Relaxed structures from a DFT study of interstitial O at the extrinsic stacking fault on (111) in Cu (Fm-3m)

They can include metastable forms and reference structures, such as a clean host or a free molecule. Learned potentials proposed many of the starting structures, and made any amorphous part.

A guest at one site (Cu156O), relaxed in r2SCAN:
157
Lattice="7.5852 -4.3793 0 0 8.7586 0 0 0 26.8477" pbc="T T T"
Cu 3.788 -2.187 0.003
Cu 6.305 -2.166 0.026
Cu 2.556 0.002 0.026
Cu 5.057 0 0.014
Cu 1.28 2.213 0.026
Cu 3.798 2.193 0.003
Cu 6.309 2.165 0.026
Cu 0 4.374 0.003
Cu 2.528 4.379 0.014
Cu 5.029 4.381 0.026
Cu 1.277 6.544 0.026
Cu 0 0 0.349
Cu 5.067 -2.925 2.083
Cu 3.806 -0.739 2.087
Cu 6.323 -0.714 2.087
Cu 2.518 1.454 2.083
Cu 5.042 1.454 2.087
Cu 3.78 3.64 2.087
Cu 1.262 3.666 2.087
Cu 2.543 5.833 2.087
Cu 0 5.851 2.083
Cu 1.306 -0.754 2.168
Cu 0 1.508 2.168
Cu 6.28 3.626 2.168
Cu 5.067 -1.462 4.147
Cu 3.785 0.722 4.147
Cu 6.318 0.74 4.147
Cu 2.518 2.917 4.147
Cu 1.267 5.12 4.147
Cu 3.8 5.102 4.147
Cu 6.318 -3.648 4.182
Cu 2.547 -1.471 4.173
Cu 1.267 0.732 4.182
Cu 0 2.942 4.173
Cu 5.038 2.909 4.173
Cu 0 7.296 4.182
Cu 3.802 -2.195 6.214
Cu 6.323 -2.186 6.22
Cu 0 0 6.228
Cu 2.53 -0.004 6.22
Cu 5.057 0 6.205
Cu 1.262 2.193 6.22
Cu 3.783 2.184 6.214
Cu 6.317 2.19 6.22
Cu 0 4.39 6.214
Cu 2.528 4.379 6.205
Cu 5.055 4.376 6.22
Cu 1.269 6.569 6.22
Cu 5.059 -2.921 8.27
Cu 1.265 -0.73 8.274
Cu 3.795 -0.731 8.267
Cu 6.321 -0.727 8.267
Cu 0 1.461 8.274
Cu 2.526 1.459 8.27
Cu 5.055 1.459 8.267
Cu 3.791 3.648 8.267
Cu 6.32 3.649 8.274
Cu 1.264 3.652 8.267
Cu 0 5.842 8.27
Cu 2.531 5.838 8.267
Cu 6.32 -3.649 10.331
Cu 2.53 -1.461 10.328
Cu 5.057 -1.46 10.328
Cu 1.265 0.73 10.331
Cu 3.793 0.73 10.328
Cu 6.321 0.73 10.328
Cu 0 2.922 10.328
Cu 2.529 2.919 10.328
Cu 5.055 2.918 10.328
Cu 1.264 5.109 10.328
Cu 3.793 5.11 10.328
Cu 0 7.298 10.331
Cu 5.056 -2.919 12.387
Cu 1.265 -0.73 12.387
Cu 3.793 -0.73 12.386
Cu 6.321 -0.73 12.386
Cu 0 1.461 12.387
Cu 2.53 1.461 12.387
Cu 5.057 1.46 12.386
Cu 1.264 3.65 12.386
Cu 3.793 3.649 12.386
Cu 6.32 3.649 12.387
Cu 0 5.838 12.387
Cu 2.529 5.839 12.386
Cu 3.791 -2.189 14.444
Cu 6.32 -2.19 14.444
Cu 0 0 14.442
Cu 2.528 0.001 14.444
Cu 5.057 0 14.445
Cu 1.265 2.189 14.444
Cu 3.794 2.19 14.444
Cu 6.322 2.189 14.444
Cu 0 4.378 14.444
Cu 2.528 4.379 14.445
Cu 5.057 4.381 14.444
Cu 1.263 6.568 14.444
Cu 5.055 -2.918 16.505
Cu 1.264 -0.729 16.5
Cu 3.792 -0.729 16.504
Cu 6.321 -0.731 16.504
Cu 0 1.459 16.5
Cu 2.53 1.461 16.505
Cu 5.058 1.46 16.504
Cu 1.264 3.649 16.504
Cu 6.322 3.65 16.5
Cu 3.793 3.65 16.504
Cu 0 5.837 16.505
Cu 2.528 5.84 16.504
Cu 6.321 -3.649 18.552
Cu 2.524 -1.457 18.554
Cu 5.053 -1.457 18.56
Cu 1.264 0.73 18.552
Cu 3.796 0.732 18.56
Cu 6.321 0.726 18.56
Cu 0 2.915 18.554
Cu 2.532 2.922 18.56
Cu 5.061 2.922 18.554
Cu 1.265 5.105 18.56
Cu 3.789 5.111 18.56
Cu 0 7.299 18.552
Cu 3.774 -2.179 20.612
Cu 6.314 -2.191 20.604
Cu 0 0 20.606
Cu 2.531 0.007 20.604
Cu 5.057 0 20.632
Cu 1.271 2.189 20.604
Cu 3.811 2.2 20.612
Cu 6.326 2.184 20.604
Cu 0 4.358 20.612
Cu 2.528 4.379 20.632
Cu 5.054 4.386 20.604
Cu 1.26 6.563 20.604
Cu 5.008 -2.891 22.632
Cu 1.272 -0.734 22.645
Cu 0 1.469 22.645
Cu 2.577 1.488 22.632
Cu 6.313 3.645 22.645
Cu 0 5.783 22.632
Cu 6.312 -0.754 22.69
Cu 3.776 -0.71 22.69
Cu 5.082 1.464 22.69
Cu 1.273 3.626 22.69
Cu 3.809 3.669 22.69
Cu 2.503 5.843 22.69
Cu 6.102 -3.523 24.649
Cu 1.483 0.856 24.649
Cu 0 7.046 24.649
Cu 2.53 -1.461 24.763
Cu 5.013 -1.421 24.77
Cu 3.848 0.749 24.77
Cu 6.309 0.672 24.77
Cu 0 2.922 24.763
Cu 5.055 2.919 24.763
Cu 2.572 2.959 24.77
Cu 1.276 5.052 24.77
Cu 3.737 5.128 24.77
O 0 0 25.354
